Relaxed crystal structures

NiFe2Cl8 (C2/m), relaxed in r2SCAN+U:
{"group": "C2/m", "cell": {"a": 12.077, "b": 7.092, "c": 5.986, "beta": 89.7}, "sites": [["Ni", "2b", 0, 0.5, 0], ["Fe", "4e", 0.25, 0.25, 0], ["Cl", "4i", 0.1708, 0, 0.2189], ["Cl", "4i", 0.1669, 0.5, 0.2375], ["Cl", "8j", 0.4097, 0.2379, 0.2179]]}

AgNiCl4 (P2/m), relaxed in r2SCAN+U:
{"group": "P2/m", "cell": {"a": 6.637, "b": 3.524, "c": 6.393, "beta": 66.78}, "sites": [["Ni", "1a", 0, 0, 0], ["Ag", "1e", 0.5, 0.5, 0], ["Cl", "2m", 0.2368, 0, 0.2218], ["Cl", "2n", 0.2137, 0.5, 0.7606]]}

AgNi3Cl8 (P2/m), relaxed in r2SCAN+U:
{"group": "P2/m", "cell": {"a": 12.702, "b": 3.502, "c": 6.355, "beta": 68.77}, "sites": [["Ag", "1a", 0, 0, 0], ["Ni", "2n", 0.2557, 0.5, 0.0355], ["Ni", "1d", 0.5, 0, 0], ["Cl", "2n", 0.1377, 0.5, 0.7924], ["Cl", "2m", 0.1442, 0, 0.2604], ["Cl", "2m", 0.3714, 0, 0.7979], ["Cl", "2n", 0.386, 0.5, 0.2341]]}

Ag3NiCl8 (P-3), relaxed in r2SCAN+U:
{"group": "P-3", "cell": {"a": 7.535, "c": 5.907}, "sites": [["Ni", "1a", 0, 0, 0], ["Ag", "3e", 0.5, 0, 0], ["Cl", "2d", "1/3", "2/3", 0.2199], ["Cl", "6g", 0.3024, 0.1086, 0.2348]]}

Ag3NiCl8 (R-3), relaxed in r2SCAN+U:
{"group": "R-3", "cell": {"a": 7.557, "c": 17.235}, "sites": [["Ni", "3a", 0, 0, 0], ["Ag", "9e", 0.5, 0, 0], ["Cl", "6c", 0, 0, 0.2598], ["Cl", "18f", 0.3004, 0.1057, 0.9194]]}

Ag5NiCl12 (P-1), relaxed in r2SCAN+U:
{"group": "P-1", "cell": {"a": 10.336, "b": 7.363, "c": 7.242, "alpha": 60.33, "beta": 104.44, "gamma": 81.16}, "sites": [["Ni", "1a", 0, 0, 0], ["Ag", "1c", 0, 0.5, 0], ["Ag", "2i", 0.327, 0.1701, 0.0037], ["Ag", "2i", 0.3284, 0.6793, -0.0057], ["Cl", "2i", 0.8014, 0.4278, 0.2467], ["Cl", "2i", 0.128, 0.0987, 0.246], ["Cl", "2i", 0.8668, 0.8715, 0.237], ["Cl", "2i", 0.1671, 0.6086, 0.2174], ["Cl", "2i", 0.5207, 0.2194, 0.2364], ["Cl", "2i", 0.4636, 0.7717, 0.2465]]}
